Relaxed structures from a DFT study of these cases:
- the reaction Hf(NMe2)4 → HfC8H24N4(H)* (in which the surface's O-H bond parts, with what it took from the surface in brackets; Hf(NMe2)4 = tetrakis(dimethylamido)hafnium) at a full inhibitor layer of acetylacetone (enol) (bound by Hacac + OH* → C5H7O2* + H2O; 3.3 per nm²), less one molecule per cell, on amorphous HfO2 with 6.7 OH per nm²
- the reaction O-H* + Hf(NMe2)4 → O-Hf(NMe2)3* + HNMe2 (Hf(NMe2)4 = tetrakis(dimethylamido)hafnium) at a full inhibitor layer of acetylacetone (enol) (bound by Hacac + OH* → C5H7O2* + H2O; 3.3 per nm²), less one molecule per cell, on amorphous HfO2 with 6.7 OH per nm²
- tetrakis(dimethylamido)hafnium adsorbed on a full inhibitor layer of acetylacetone (enol) (bound by Hacac + OH* → C5H7O2* + H2O; 3.3 per nm²), less one molecule per cell, on amorphous HfO2 with 6.7 OH per nm²
- the reaction [C5H7O2]* + Hf(NMe2)4 → NMe2* + [C5H7O2]Hf(NMe2)3* (Hf(NMe2)4 = tetrakis(dimethylamido)hafnium) at a full inhibitor layer of acetylacetone (enol) (bound by Hacac + OH* → C5H7O2* + H2O; 3.3 per nm²), less one molecule per cell, on amorphous HfO2 with 6.7 OH per nm²
- the reaction Hf(NMe2)4 → HfC8H24N4(H)* (in which the surface's O-H bond parts, with what it took from the surface in brackets; Hf(NMe2)4 = tetrakis(dimethylamido)hafnium) at a full inhibitor layer of acetylacetone (enol) (bound by Hacac + OH* → C5H7O2* + H2O; 3.3 per nm²) on amorphous HfO2 with 6.7 OH per nm²
- the reaction [C5H7O2]* + Hf(NMe2)4 → NMe2* + [C5H7O2]Hf(NMe2)3* (Hf(NMe2)4 = tetrakis(dimethylamido)hafnium) at a full inhibitor layer of acetylacetone (enol) (bound by Hacac + OH* → C5H7O2* + H2O; 3.3 per nm²) on amorphous HfO2 with 6.7 OH per nm²
- tetrakis(dimethylamido)hafnium adsorbed on a full inhibitor layer of acetylacetone (enol) (bound by Hacac + OH* → C5H7O2* + H2O; 3.3 per nm²) on amorphous HfO2 with 6.7 OH per nm²
- the reaction O-H* + Hf(NMe2)4 → O-Hf(NMe2)3* + HNMe2 (Hf(NMe2)4 = tetrakis(dimethylamido)hafnium) at a full inhibitor layer of acetylacetone (enol) (bound by Hacac + OH* → C5H7O2* + H2O; 3.3 per nm²) on amorphous HfO2 with 6.7 OH per nm²

They can include metastable forms and reference structures, such as a clean host or a free molecule. Learned potentials proposed many of the starting structures, and made any amorphous part.

A slab (C26H55Hf29N3O67), relaxed in r2SCAN+rVV10 with the first 49 atoms held:
180
Lattice="11.0452 0 0 -0.3012 10.8186 0 0 0 35" pbc="T T F"
H 3.936 6.808 6
O 4.147 7.473 6.655
H 0.503 1.544 7.021
H 2.618 3.776 7.005
O 1.034 0.885 7.479
O 1.971 3.436 7.627
H 6.892 8.544 7.691
O 1.544 9.102 7.869
O 9.528 8.735 8.066
Hf 3.057 7.979 8.209
H 4.377 10.627 8.22
O 2.018 6.307 8.3
O 4.565 9.685 8.311
O 6.901 8.257 8.61
Hf -0.088 9.996 8.559
O 10.165 4.413 8.75
Hf 2.333 1.742 8.914
O 4.261 1.958 8.916
Hf 1.026 4.792 8.981
H 6.879 6.044 8.958
O 9.872 0.572 9.287
O 6.962 5.309 9.578
O 7.571 2.533 9.751
Hf 8.725 8.243 9.782
O 1.72 0.124 9.932
Hf 5.617 9.168 10.042
O 1.548 3.061 10.13
Hf 8.717 4.309 10.109
O 3.958 7.954 10.117
Hf 5.618 2.347 10.356
O 9.403 6.454 10.389
O 10.53 9.066 10.431
O 5.564 0.263 10.567
Hf 8.797 1.012 10.78
O 7.66 9.826 10.836
O 0.983 5.385 10.872
O 5.046 4.194 10.951
O 6.887 7.56 10.973
O 9.74 2.813 11.216
Hf 6.206 5.764 11.69
O 1.466 8.172 11.661
Hf 0.733 10.249 11.7
Hf -0.152 6.857 11.828
Hf 0.517 3.438 11.92
O 7.726 4.499 11.956
O 4.279 2.079 12.061
O 6.846 1.814 12.203
Hf 3.387 7.977 12.179
O 5.192 9.052 12.168
O 9.998 0.172 12.218
O 1.022 1.507 12.368
O 4.149 6.141 12.385
O 10.283 5.042 12.57
O 2.801 10.192 12.605
Hf 5.195 0.318 12.691
Hf 4.026 3.945 12.763
O 9.385 8.118 12.755
Hf 7.328 8.677 12.798
O 2.045 4.141 13.203
O 6.771 6.851 13.492
Hf 7.399 3.185 13.622
O 5.762 4.336 13.586
O 6.645 10.438 13.605
O 0.443 9.899 13.713
Hf 10.688 1.051 13.946
O 0.411 6.889 13.859
O 10.948 3.131 14.171
O 8.789 1.735 14.275
O 3.013 8.144 14.294
Hf 10.306 5.136 14.532
O 4.337 0.35 14.602
O 3.784 2.993 14.66
O 8.332 4.732 14.694
Hf 10.078 8.587 14.671
Hf 2.241 10.175 14.691
O 7.936 8.67 14.864
O 1.464 1.206 15.065
Hf 1.832 3.222 15.061
O 6.492 1.895 15.175
Hf 7.875 0.193 15.308
O 9.592 10.496 15.304
Hf 1.815 6.985 15.429
Hf 7.515 6.6 15.452
O 9.609 6.794 15.546
O 0.973 5.009 15.685
H 4.921 6.85 15.746
O 0.929 8.667 15.89
Hf 4.709 1.823 16.049
O 5.619 6.416 16.254
O 5.985 10.267 16.532
O 3.123 0.238 16.787
H 6.397 3.96 16.802
O 3.099 6.376 16.767
O 2.946 3.223 16.932
O 5.467 3.67 16.891
O 7.677 5.146 17.1
H 0.434 0.455 17.197
O 8.46 0.835 17.331
O 7.956 7.768 17.309
H 3.954 9.142 17.487
Hf 4.236 5.09 17.699
H 0.674 9.69 17.653
H 2.547 3.136 17.814
C 5.922 9.896 17.764
C 2.443 0.363 17.898
H 9.162 3.066 17.883
H 5.184 7.951 17.868
C 0.732 10.739 17.94
C 8.541 5.081 18.036
C 8.87 7.482 18.145
C 4.826 8.955 18.11
O 5.069 1.482 18.176
H 9.56 9.483 18.181
C 8.142 0.417 18.49
C 9.251 6.183 18.494
C 8.738 3.74 18.633
H 1.023 7.249 18.695
C 6.807 10.337 18.735
C 9.518 8.627 18.849
H 0.618 0.063 18.935
H 7.758 3.329 18.89
C 3.009 0.828 19.068
H 2.716 7.224 19.122
C 4.368 1.161 19.175
O 3.09 4.538 19.166
O 5.431 5.836 19.237
H 10.025 6.036 19.236
H 10.51 8.372 19.203
H 4.554 8.984 19.164
H 9.866 1.364 19.358
H 6.882 7.922 19.436
H 9.375 3.77 19.514
C 1.718 7.361 19.544
C 8.934 0.904 19.673
H 8.916 8.904 19.716
H 6.649 10.023 19.754
H 1.658 8.412 19.881
H 2.422 0.768 19.974
H 0.687 3.055 20.106
H 8.357 1.645 20.23
C 6.239 6.045 20.21
H 9.143 0.084 20.361
C 6.717 7.442 20.393
C 5.003 1.054 20.52
H 5.997 1.491 20.519
N 1.474 6.438 20.624
H 4.769 10.815 20.794
H 5.918 7.982 20.914
H 7.61 7.484 21.015
Hf 2.797 4.915 21.108
C 6.669 5.085 21.128
H 10.491 6.913 21.109
C 0.556 2.845 21.173
H 4.377 1.55 21.261
H 0.61 1.75 21.307
H 10.574 3.145 21.448
O 4.695 3.827 21.378
C 0.459 6.889 21.546
C 5.917 4.019 21.634
H 7.582 5.318 21.663
H 3.113 8.018 21.738
H 0.663 7.909 21.919
N 1.545 3.538 21.959
H 7.546 2.778 22.331
H 0.416 6.226 22.415
N 3.632 6.168 22.581
C 3.596 7.61 22.627
C 6.571 3.136 22.67
H 4.611 8.046 22.696
H 5.93 2.293 22.917
C 1.396 3.267 23.369
H 3.05 7.984 23.51
H 1.543 2.2 23.602
H 6.743 3.716 23.579
H 0.391 3.539 23.731
C 4.349 5.672 23.732
H 5.413 5.976 23.734
H 4.322 4.581 23.784
H 2.119 3.839 23.954
H 3.913 6.054 24.67

A slab (C28H62Hf29N4O67), relaxed in r2SCAN+rVV10 with the first 49 atoms held:
190
Lattice="11.0452 0 0 -0.3012 10.8186 0 0 0 35" pbc="T T F"
H 3.936 6.808 6
O 4.147 7.473 6.655
H 0.503 1.544 7.021
H 2.618 3.776 7.005
O 1.034 0.885 7.479
O 1.971 3.436 7.627
H 6.892 8.544 7.691
O 1.544 9.102 7.869
O 9.528 8.735 8.066
Hf 3.057 7.979 8.209
H 4.377 10.627 8.22
O 2.018 6.307 8.3
O 4.565 9.685 8.311
O 6.901 8.257 8.61
Hf -0.088 9.996 8.559
O 10.165 4.413 8.75
Hf 2.333 1.742 8.914
O 4.261 1.958 8.916
Hf 1.026 4.792 8.981
H 6.879 6.044 8.958
O 9.872 0.572 9.287
O 6.962 5.309 9.578
O 7.571 2.533 9.751
Hf 8.725 8.243 9.782
O 1.72 0.124 9.932
Hf 5.617 9.168 10.042
O 1.548 3.061 10.13
Hf 8.717 4.309 10.109
O 3.958 7.954 10.117
Hf 5.618 2.347 10.356
O 9.403 6.454 10.389
O 10.53 9.066 10.431
O 5.564 0.263 10.567
Hf 8.797 1.012 10.78
O 7.66 9.826 10.836
O 0.983 5.385 10.872
O 5.046 4.194 10.951
O 6.887 7.56 10.973
O 9.74 2.813 11.216
Hf 6.206 5.764 11.69
O 1.466 8.172 11.661
Hf 0.733 10.249 11.7
Hf -0.152 6.857 11.828
Hf 0.517 3.438 11.92
O 7.726 4.499 11.956
O 4.279 2.079 12.061
O 6.846 1.814 12.203
Hf 3.387 7.977 12.179
O 5.192 9.052 12.168
O 9.972 0.183 12.252
O 1.008 1.495 12.373
O 4.18 6.155 12.356
O 10.278 5.041 12.574
O 2.788 10.195 12.601
Hf 5.179 0.321 12.692
Hf 4.019 3.97 12.79
O 9.405 8.116 12.775
Hf 7.351 8.702 12.776
O 2.024 4.102 13.162
O 6.786 6.867 13.488
Hf 7.403 3.169 13.604
O 5.777 4.321 13.6
O 6.668 10.445 13.591
O 0.435 9.914 13.708
O 0.414 6.86 13.875
Hf 10.728 1.07 13.983
O -0.075 3.14 14.205
O 8.809 1.741 14.32
O 3.033 8.141 14.279
Hf 10.262 5.113 14.543
O 4.362 0.256 14.625
O 3.784 2.824 14.553
O 8.292 4.746 14.719
Hf 10.116 8.608 14.696
Hf 2.232 10.148 14.686
O 7.948 8.69 14.864
O 1.517 1.219 15.116
Hf 1.889 3.315 15.094
O 6.505 1.834 15.16
O 3.255 5.365 15.15
Hf 7.886 0.173 15.305
H 4.987 6.796 15.329
Hf 1.837 6.868 15.336
Hf 7.527 6.643 15.405
O 9.613 10.502 15.354
O 9.585 6.81 15.559
O 0.798 5.003 15.81
O 0.971 8.665 15.83
Hf 4.7 1.811 15.98
O 5.516 6.481 16.084
O 5.958 10.13 16.455
H 6.464 4.002 16.646
O 5.527 3.736 16.657
O 3.267 0.236 16.89
O 2.976 3.294 16.947
Hf 4.013 5.012 16.911
O 7.601 5.211 17.101
H 3.893 8.93 17.143
O 2.668 6.672 17.295
O 7.926 7.828 17.331
O 8.333 0.688 17.448
H 5.085 7.8 17.685
C 5.772 9.753 17.656
H 0.471 10.54 17.729
C 4.672 8.787 17.884
H 1.447 9.136 17.863
H 0.681 4.498 18.008
C 2.812 0.149 18.088
O 5.258 1.681 18.098
H 0.478 2.166 18.102
H 8.857 3.061 18.136
C 8.334 5.122 18.135
H 2.577 7.221 18.074
C 8.771 7.513 18.214
H 9.641 9.457 18.228
C 1.307 10.125 18.302
C 7.915 0.241 18.565
C 9.025 6.206 18.65
H 6.38 6.548 18.705
C 6.554 10.178 18.725
C 8.357 3.785 18.788
H 7.329 3.422 18.889
C 9.525 8.611 18.902
H 4.271 8.836 18.897
H 2.34 3.134 19.072
C 0.931 4.584 19.068
O 4.181 5.307 19.147
C 3.394 0.77 19.193
C 4.597 1.481 19.15
C 0.533 2.249 19.193
H 1.657 5.376 19.199
H 10.502 8.253 19.228
H 1.047 10.052 19.356
H 9.666 6.077 19.507
H 0.836 1.3 19.615
H 10.595 2.51 19.573
N 1.473 3.31 19.594
H 0.03 4.818 19.628
H 9.717 0.533 19.652
H 6.294 9.844 19.721
C 8.649 0.667 19.805
H 8.847 3.814 19.762
C 6.103 6.537 19.755
H 8.972 8.943 19.784
C 4.665 6.185 19.926
H 8.473 1.721 20.013
H 2.914 0.64 20.152
H 6.688 5.746 20.239
H 6.373 7.483 20.22
H 5.326 3.117 20.275
C 5.173 2.044 20.417
H 6.153 1.597 20.597
H 8.339 0.089 20.676
C 3.969 6.835 20.973
H 4.537 1.876 21.287
H -0.003 10.595 21.293
O 2.27 5.278 21.409
H 4.455 7.711 21.382
H 10.774 5.632 21.619
C 2.825 6.405 21.63
H 10.472 1.249 21.75
Hf 1.675 3.328 21.922
H 9.21 4.902 22.025
H 2.35 10.345 22.02
C 0.222 0.569 22.057
H 4.631 4.379 22.149
N 1.472 1.276 22.247
C 10.235 5.077 22.388
H 1.23 7.603 22.362
C 2.467 0.345 22.736
N 10.906 3.829 22.704
C 2.207 7.249 22.705
H 3.414 0.852 22.923
H 10.942 0.073 22.987
H 2.816 8.113 22.96
C 4.462 4.05 23.175
N 3.179 3.405 23.317
H 10.156 5.728 23.272
H 5.287 3.372 23.447
H 9.175 2.885 23.473
H 2.032 6.633 23.59
H 1.842 10.688 23.677
C 10.203 3.145 23.771
H 4.552 4.938 23.824
H 10.716 2.225 24.049
C 2.989 2.922 24.668
H 10.128 3.778 24.667
H 2.028 2.414 24.767
H 3.775 2.207 24.96
H 3.016 3.743 25.4

A slab (C28H62Hf29N4O67), relaxed in r2SCAN+rVV10 with the first 49 atoms held:
190
Lattice="11.0452 0 0 -0.3012 10.8186 0 0 0 35" pbc="T T F"
H 3.936 6.808 6
O 4.147 7.473 6.655
H 0.503 1.544 7.021
H 2.618 3.776 7.005
O 1.034 0.885 7.479
O 1.971 3.436 7.627
H 6.892 8.544 7.691
O 1.544 9.102 7.869
O 9.528 8.735 8.066
Hf 3.057 7.979 8.209
H 4.377 10.627 8.22
O 2.018 6.307 8.3
O 4.565 9.685 8.311
O 6.901 8.257 8.61
Hf -0.088 9.996 8.559
O 10.165 4.413 8.75
Hf 2.333 1.742 8.914
O 4.261 1.958 8.916
Hf 1.026 4.792 8.981
H 6.879 6.044 8.958
O 9.872 0.572 9.287
O 6.962 5.309 9.578
O 7.571 2.533 9.751
Hf 8.725 8.243 9.782
O 1.72 0.124 9.932
Hf 5.617 9.168 10.042
O 1.548 3.061 10.13
Hf 8.717 4.309 10.109
O 3.958 7.954 10.117
Hf 5.618 2.347 10.356
O 9.403 6.454 10.389
O 10.53 9.066 10.431
O 5.564 0.263 10.567
Hf 8.797 1.012 10.78
O 7.66 9.826 10.836
O 0.983 5.385 10.872
O 5.046 4.194 10.951
O 6.887 7.56 10.973
O 9.74 2.813 11.216
Hf 6.206 5.764 11.69
O 1.466 8.172 11.661
Hf 0.733 10.249 11.7
Hf -0.152 6.857 11.828
Hf 0.517 3.438 11.92
O 7.726 4.499 11.956
O 4.279 2.079 12.061
O 6.846 1.814 12.203
Hf 3.387 7.977 12.179
O 5.192 9.052 12.168
O 9.972 0.183 12.251
O 1.008 1.495 12.372
O 4.18 6.155 12.356
O 10.279 5.041 12.574
O 2.788 10.196 12.601
Hf 5.179 0.321 12.692
Hf 4.019 3.97 12.79
O 9.405 8.117 12.775
Hf 7.351 8.701 12.777
O 2.024 4.102 13.163
O 6.786 6.867 13.488
Hf 7.403 3.169 13.604
O 5.777 4.321 13.6
O 6.669 10.445 13.59
O 0.435 9.914 13.708
O 0.414 6.86 13.875
Hf 10.728 1.07 13.982
O -0.075 3.141 14.206
O 8.81 1.742 14.319
O 3.033 8.141 14.279
Hf 10.261 5.113 14.543
O 4.363 0.256 14.625
O 3.784 2.824 14.555
O 8.292 4.745 14.721
Hf 10.116 8.608 14.696
Hf 2.232 10.149 14.685
O 7.947 8.691 14.864
O 1.516 1.219 15.114
Hf 1.889 3.316 15.096
O 6.505 1.835 15.159
O 3.253 5.363 15.152
Hf 7.887 0.174 15.304
H 4.985 6.797 15.331
Hf 1.837 6.868 15.336
Hf 7.526 6.642 15.405
O 9.614 10.502 15.352
O 9.584 6.81 15.558
O 0.797 5.004 15.811
O 0.971 8.665 15.83
Hf 4.701 1.811 15.98
O 5.514 6.481 16.085
O 5.959 10.137 16.454
H 6.463 4.003 16.648
O 5.526 3.735 16.658
O 3.265 0.24 16.888
O 2.974 3.295 16.949
Hf 4.012 5.011 16.913
O 7.596 5.211 17.101
H 3.894 8.939 17.135
O 2.67 6.675 17.295
O 7.924 7.827 17.33
O 8.337 0.686 17.449
H 5.081 7.805 17.679
C 5.774 9.756 17.654
H 0.461 10.572 17.717
C 4.67 8.793 17.879
H 1.42 9.158 17.852
H 0.664 4.5 18.018
C 2.804 0.158 18.084
O 5.258 1.678 18.099
H 0.413 2.187 18.142
H 8.882 3.067 18.134
C 8.331 5.12 18.134
H 2.584 7.235 18.067
C 8.771 7.51 18.212
H 9.643 9.453 18.218
C 1.289 10.147 18.292
C 7.92 0.238 18.565
C 9.021 6.204 18.65
H 6.38 6.56 18.707
C 6.558 10.175 18.723
C 8.36 3.78 18.78
H 7.337 3.402 18.861
C 9.531 8.607 18.893
H 4.266 8.842 18.89
H 2.329 3.128 19.063
C 0.939 4.594 19.07
O 4.185 5.307 19.149
C 3.388 0.775 19.191
C 4.596 1.478 19.151
C 0.516 2.265 19.23
H 1.679 5.376 19.174
H 10.511 8.248 19.208
H 1.024 10.076 19.346
H 9.663 6.073 19.507
H 0.833 1.312 19.633
N 1.474 3.319 19.598
H 0.055 4.851 19.647
H 9.722 0.533 19.651
H 10.594 2.526 19.652
H 6.299 9.837 19.718
C 8.654 0.663 19.805
H 8.834 3.811 19.762
C 6.099 6.546 19.757
H 8.989 8.94 19.781
C 4.661 6.196 19.921
H 8.473 1.716 20.017
H 2.905 0.647 20.149
H 6.681 5.753 20.24
H 6.37 7.491 20.225
H 5.381 3.09 20.276
C 5.178 2.026 20.421
H 6.134 1.536 20.618
H 8.346 0.081 20.674
C 3.953 6.859 20.952
H 4.523 1.89 21.283
H 4.431 7.746 21.349
H 0.023 10.604 21.314
O 2.263 5.299 21.409
H 10.752 5.615 21.633
C 2.809 6.433 21.612
H 10.493 1.255 21.776
Hf 1.697 3.343 21.928
H 2.386 10.368 22.024
C 0.248 0.578 22.078
H 4.641 4.41 22.107
H 9.21 4.854 22.067
N 1.498 1.29 22.26
H 1.204 7.636 22.313
C 10.235 5.059 22.416
C 2.497 0.363 22.746
N -0.106 3.831 22.742
C 2.181 7.293 22.667
H 3.44 0.872 22.938
H 2.785 8.164 22.91
H 10.978 0.081 23.01
C 4.492 4.085 23.137
N 3.219 3.424 23.299
H 10.151 5.72 23.292
H 5.329 3.417 23.399
H 9.241 2.872 23.563
H 2.003 6.693 23.563
H 1.871 10.696 23.681
C 10.272 3.149 23.834
H 4.58 4.977 23.779
H 10.806 2.239 24.106
C 3.048 2.957 24.659
H 10.21 3.79 24.725
H 2.095 2.437 24.773
H 3.847 2.257 24.952
H 3.069 3.789 25.379

A slab (C28H62Hf29N4O67), relaxed in r2SCAN+rVV10 with the first 49 atoms held:
190
Lattice="11.0452 0 0 -0.3012 10.8186 0 0 0 35" pbc="T T F"
H 3.936 6.808 6
O 4.147 7.473 6.655
H 0.503 1.544 7.021
H 2.618 3.776 7.005
O 1.034 0.885 7.479
O 1.971 3.436 7.627
H 6.892 8.544 7.691
O 1.544 9.102 7.869
O 9.528 8.735 8.066
Hf 3.057 7.979 8.209
H 4.377 10.627 8.22
O 2.018 6.307 8.3
O 4.565 9.685 8.311
O 6.901 8.257 8.61
Hf -0.088 9.996 8.559
O 10.165 4.413 8.75
Hf 2.333 1.742 8.914
O 4.261 1.958 8.916
Hf 1.026 4.792 8.981
H 6.879 6.044 8.958
O 9.872 0.572 9.287
O 6.962 5.309 9.578
O 7.571 2.533 9.751
Hf 8.725 8.243 9.782
O 1.72 0.124 9.932
Hf 5.617 9.168 10.042
O 1.548 3.061 10.13
Hf 8.717 4.309 10.109
O 3.958 7.954 10.117
Hf 5.618 2.347 10.356
O 9.403 6.454 10.389
O 10.53 9.066 10.431
O 5.564 0.263 10.567
Hf 8.797 1.012 10.78
O 7.66 9.826 10.836
O 0.983 5.385 10.872
O 5.046 4.194 10.951
O 6.887 7.56 10.973
O 9.74 2.813 11.216
Hf 6.206 5.764 11.69
O 1.466 8.172 11.661
Hf 0.733 10.249 11.7
Hf -0.152 6.857 11.828
Hf 0.517 3.438 11.92
O 7.726 4.499 11.956
O 4.279 2.079 12.061
O 6.846 1.814 12.203
Hf 3.387 7.977 12.179
O 5.192 9.052 12.168
O 9.988 0.181 12.237
O 1.018 1.501 12.361
O 4.184 6.153 12.362
O 10.272 5.046 12.577
O 2.797 10.192 12.61
Hf 5.184 0.315 12.69
Hf 4.033 3.961 12.795
O 9.403 8.123 12.773
Hf 7.354 8.697 12.777
O 2.036 4.119 13.146
O 6.796 6.866 13.497
Hf 7.415 3.172 13.598
O 5.781 4.321 13.607
O 6.675 10.444 13.583
O 0.447 9.917 13.705
O 0.398 6.864 13.883
Hf 10.739 1.075 13.968
O -0.068 3.156 14.17
O 8.824 1.753 14.292
O 3.031 8.12 14.285
O 4.397 0.204 14.639
O 3.768 2.805 14.573
Hf 10.237 5.127 14.552
Hf 10.124 8.611 14.693
Hf 2.231 10.139 14.706
O 8.275 4.746 14.765
O 7.941 8.705 14.87
Hf 1.86 3.357 15.05
O 1.509 1.243 15.093
O 6.515 1.824 15.125
O 3.189 5.296 15.215
Hf 7.909 0.181 15.289
O 9.625 10.504 15.32
Hf 7.524 6.678 15.432
Hf 1.829 6.859 15.356
H 4.941 7.122 15.412
O 9.569 6.822 15.567
O 0.755 4.997 15.832
O 0.952 8.671 15.829
Hf 4.725 1.773 15.955
O 5.476 6.679 16.095
O 5.518 3.714 16.593
H 6.466 3.921 16.59
O 6.124 10.258 16.66
O 3.211 0.233 16.851
O 2.988 3.259 16.939
Hf 4.189 5.195 16.923
O 7.441 5.314 17.147
O 2.754 6.835 17.227
O 8.591 0.935 17.307
H 0.532 0.355 17.362
O 7.967 7.887 17.355
H 0.904 9.62 17.712
H 2.694 2.956 17.808
H 4.147 9.169 17.82
C 6.116 9.972 17.911
C 2.561 0.407 17.957
H 8.808 3.173 18.043
O 5.169 1.631 18.11
H 2.6 7.285 18.058
H 5.419 8.005 18.147
C 0.898 10.654 18.062
C 8.181 5.171 18.181
C 8.75 7.528 18.277
H 9.677 9.442 18.298
C 5.071 9.016 18.376
C 8.343 0.555 18.489
C 8.247 3.8 18.742
C 8.9 6.21 18.737
H 7.246 3.363 18.794
C 7.011 10.497 18.832
C 9.586 8.576 18.946
H 1.915 4.801 19.006
N 3.995 5.076 19.006
C 3.096 1.074 19.058
C 4.433 1.512 19.123
H 0.513 10.729 19.076
H 10.029 1.678 19.23
H 10.574 8.173 19.175
H 6.018 5.511 19.376
H 4.898 9.104 19.448
C 9.234 1.041 19.608
H 9.568 6.012 19.565
H 8.729 3.785 19.718
C 2.745 4.954 19.704
C 5.077 5.353 19.911
H 1.729 8.408 19.937
H 9.125 8.882 19.889
H 6.9 10.217 19.872
H 2.509 1.088 19.967
H 9.676 0.188 20.126
H 8.648 1.589 20.349
H 2.492 5.853 20.297
H 5.969 2.32 20.38
H 2.74 4.116 20.426
C 5.026 1.785 20.474
H 4.891 6.268 20.5
H 3.365 7.964 20.46
H 5.245 4.547 20.644
C 2.48 8.538 20.739
H 2.761 9.604 20.731
H 5.206 0.831 20.982
H 6.839 8.111 20.963
H 4.329 2.358 21.09
H 0.291 4.576 21.18
H 0.194 6.31 21.539
H -0.021 8.745 21.7
C 0.239 5.32 21.993
N 1.98 8.118 22.021
C 6.914 8.178 22.054
H 7.942 7.948 22.334
H 6.656 9.196 22.344
C 0.814 8.882 22.407
H 1.029 9.963 22.439
H 10.335 5.138 22.526
C 5.933 7.207 22.637
H 1.547 3.113 22.651
O 4.716 7.588 22.69
N 1.375 5.214 22.885
H 7.429 5.719 22.981
C 6.372 5.941 23.033
H 5.502 2.815 23.249
Hf 2.801 6.662 23.211
C 1.436 3.877 23.44
C 5.493 4.933 23.431
H 0.464 8.58 23.398
O 4.226 5.079 23.474
H 7.088 3.499 23.693
C 6.012 3.586 23.83
H 0.513 3.633 23.989
H 2.277 3.77 24.125
H 3.695 8.886 24.804
H 5.766 3.407 24.879
N 2.363 7.28 25.082
C 2.994 8.499 25.55
H 0.957 5.844 25.658
H 2.252 9.289 25.744
C 1.421 6.754 26.042
H 0.62 7.477 26.26
H 3.554 8.338 26.483
H 1.909 6.515 26.998
